Relaxed surfaces of TlCu2O2 (Imma)

Miller indices refer to the conventional cell with roughly a = 5.5 Å, b = 6.1 Å, c = 9.0 Å. A slab's termination, or an adsorbate's site, needn't be the most stable one. Unless it was free, the lattice is the bulk crystal's, which may come from another functional.

A (110) slab (16 Cu, 16 O and 8 Tl atoms), relaxed in r2SCAN with the first 18 atoms held:
40
Lattice="8.218 0 0 0 8.9558 0 0 0 22.5625" pbc="T T F"
O 6.643 1.806 10.122
O 2.534 6.284 10.122
Cu 4.751 2.24 10.257
Cu 2.69 4.475 10.258
Cu 0.642 6.718 10.257
Cu 6.799 8.953 10.258
O 2.854 2.669 10.404
O 6.963 7.147 10.404
Tl 7.933 3.533 11.281
Tl 3.824 8.011 11.281
O 4.795 2.669 12.159
O 0.686 7.147 12.159
Cu 2.898 2.24 12.306
Cu 4.959 4.475 12.304
Cu 7.007 6.718 12.306
Cu 0.85 8.953 12.304
O 1.006 1.806 12.441
O 5.115 6.284 12.441
Tl 7.256 8.063 7.387
O 0.02 2.976 7.951
O 4.306 7.259 8.009
Cu 0.318 4.719 8.183
Cu 4.543 0.07 8.269
O 4.767 1.866 8.345
Cu 6.571 2.349 8.275
O 0.695 6.503 8.289
Cu 2.563 6.814 8.271
Tl 1.669 1.368 8.717
Tl 5.483 5.453 9.155
Tl 6.275 0.975 13.408
Tl 1.873 5.845 13.843
O 6.99 6.344 14.217
O 2.845 2.026 14.273
Cu 0.977 2.336 14.291
Cu 7.215 4.547 14.292
Cu 5.187 6.827 14.288
Cu 3.223 0.242 14.379
O 7.451 2.78 14.553
O 3.52 7.455 14.611
Tl 4.502 3.585 15.176

A (110) slab with Cl added as an adsorbate (1 Cl, 16 Cu, 16 O and 8 Tl atoms, net moment 1 μB), relaxed in r2SCAN with the first 21 atoms held:
41
Lattice="8.218 0 0 0 8.9558 0 0 0 22.5625" pbc="T T F"
Tl 7.256 8.063 6.137
O 0.02 2.976 6.701
O 4.306 7.259 6.759
Cu 0.318 4.719 6.933
Cu 4.543 0.07 7.019
Cu 6.571 2.349 7.025
O 0.695 6.503 7.039
Cu 2.563 6.814 7.021
O 4.767 1.866 7.095
Tl 1.669 1.368 7.467
Tl 5.483 5.453 7.905
O 6.643 1.806 8.872
O 2.534 6.284 8.872
Cu 4.751 2.24 9.007
Cu 2.69 4.475 9.008
Cu 0.642 6.718 9.007
Cu 6.799 8.953 9.008
O 2.854 2.669 9.154
O 6.963 7.147 9.154
Tl 7.933 3.533 10.031
Tl 3.824 8.011 10.031
O 4.705 2.585 10.935
O 0.654 7.102 10.919
Cu 2.879 2.186 10.978
Cu 4.904 4.385 11.004
O 5.073 6.184 10.992
Cu 6.969 6.685 11.04
Cu 0.858 8.902 10.985
O 1.067 1.742 11.061
Tl 6.163 0.857 12.139
Tl 1.795 5.594 12.451
O 2.882 1.782 12.802
O 7.381 2.685 12.796
Cu 7.059 4.445 12.854
O 6.854 6.236 12.908
Cu 5.047 6.628 12.905
Cu 0.978 2.242 12.989
Cu 3.136 8.952 12.951
O 3.364 7.209 13.22
Tl 4.085 3.346 14.308
Cl 1.309 2.985 15.084

A (110) slab with Cl added as an adsorbate (1 Cl, 16 Cu, 16 O and 8 Tl atoms, net moment 1 μB), relaxed in r2SCAN with the first 21 atoms held:
41
Lattice="8.218 0 0 0 8.9558 0 0 0 22.5625" pbc="T T F"
Tl 7.256 8.063 6.137
O 0.02 2.976 6.701
O 4.306 7.259 6.759
Cu 0.318 4.719 6.933
Cu 4.543 0.07 7.019
Cu 6.571 2.349 7.025
O 0.695 6.503 7.039
Cu 2.563 6.814 7.021
O 4.767 1.866 7.095
Tl 1.669 1.368 7.467
Tl 5.483 5.453 7.905
O 6.643 1.806 8.872
O 2.534 6.284 8.872
Cu 4.751 2.24 9.007
Cu 2.69 4.475 9.008
Cu 0.642 6.718 9.007
Cu 6.799 8.953 9.008
O 2.854 2.669 9.154
O 6.963 7.147 9.154
Tl 7.933 3.533 10.031
Tl 3.824 8.011 10.031
O 4.751 2.556 10.949
O 5.183 6.152 10.886
O 0.566 7.066 10.936
Cu 4.976 4.351 10.957
Cu 6.968 6.628 10.962
Cu 0.765 8.872 11.001
O 0.958 1.716 11.056
Cu 2.838 2.241 11.056
Tl 6.152 0.82 12.085
O 3.334 7.378 12.51
Tl 1.768 5.643 12.666
O 6.892 6.13 12.739
Cu 3.041 0.157 12.841
Cu 7.08 4.343 12.876
Cu 4.976 6.499 12.858
O 2.722 1.947 13.003
Cu 0.871 2.199 12.954
O 7.329 2.597 13.216
Tl 4.675 2.932 14.45
Cl 4.544 5.837 14.958

A (110) slab with Cl added as an adsorbate (1 Cl, 16 Cu, 16 O and 8 Tl atoms, net moment 1 μB), relaxed in r2SCAN with the first 21 atoms held:
41
Lattice="8.218 0 0 0 8.9558 0 0 0 22.5625" pbc="T T F"
Tl 7.256 8.063 6.137
O 0.02 2.976 6.701
O 4.306 7.259 6.759
Cu 0.318 4.719 6.933
Cu 4.543 0.07 7.019
Cu 6.571 2.349 7.025
O 0.695 6.503 7.039
Cu 2.563 6.814 7.021
O 4.767 1.866 7.095
Tl 1.669 1.368 7.467
Tl 5.483 5.453 7.905
O 6.643 1.806 8.872
O 2.534 6.284 8.872
Cu 4.751 2.24 9.007
Cu 2.69 4.475 9.008
Cu 0.642 6.718 9.007
Cu 6.799 8.953 9.008
O 2.854 2.669 9.154
O 6.963 7.147 9.154
Tl 7.933 3.533 10.031
Tl 3.824 8.011 10.031
O 1.042 1.679 10.936
O 5.072 6.146 10.95
O 0.649 7.031 10.928
Cu 2.837 2.2 10.984
O 4.668 2.557 10.961
Cu 4.878 4.352 10.992
Cu 6.961 6.637 11.03
Cu 0.889 8.829 10.963
Tl 6.277 0.732 12.198
Tl 1.778 5.554 12.495
O 2.762 1.849 12.829
Cu 3.045 0.045 12.94
Cu 0.917 2.213 12.853
Cu 7.065 4.402 12.927
O 6.811 6.19 12.9
Cu 5.014 6.641 12.853
O 3.301 7.224 12.993
O 7.411 2.653 13.114
Tl 4.485 3.215 14.215
Cl 5.12 0.6 14.829

A (110) slab (16 Cu, 16 O and 8 Tl atoms), relaxed in r2SCAN with the first 21 atoms held:
40
Lattice="8.218 0 0 0 8.9558 0 0 0 22.5625" pbc="T T F"
Tl 7.256 8.063 6.137
O 0.02 2.976 6.701
O 4.306 7.259 6.759
Cu 0.318 4.719 6.933
Cu 4.543 0.07 7.019
Cu 6.571 2.349 7.025
O 0.695 6.503 7.039
Cu 2.563 6.814 7.021
O 4.767 1.866 7.095
Tl 1.669 1.368 7.467
Tl 5.483 5.453 7.905
O 6.643 1.806 8.872
O 2.534 6.284 8.872
Cu 4.751 2.24 9.007
Cu 2.69 4.475 9.008
Cu 0.642 6.718 9.007
Cu 6.799 8.953 9.008
O 2.854 2.669 9.154
O 6.963 7.147 9.154
Tl 7.933 3.533 10.031
Tl 3.824 8.011 10.031
O 0.657 7.031 10.933
O 0.954 1.682 11.025
Cu 2.828 2.173 11.023
O 4.737 2.538 10.974
Cu 4.897 4.347 10.989
O 5.071 6.147 10.977
Cu 6.97 6.624 11.027
Cu 0.813 8.838 10.985
Tl 6.202 0.804 12.11
Tl 1.812 5.624 12.499
Cu 0.868 2.144 12.922
O 6.862 6.162 12.899
Cu 5.06 6.623 12.879
Cu 3.096 0.055 13.016
O 2.728 1.842 12.962
Cu 7.109 4.372 12.96
O 7.358 2.607 13.219
O 3.4 7.262 13.205
Tl 4.416 3.374 13.873
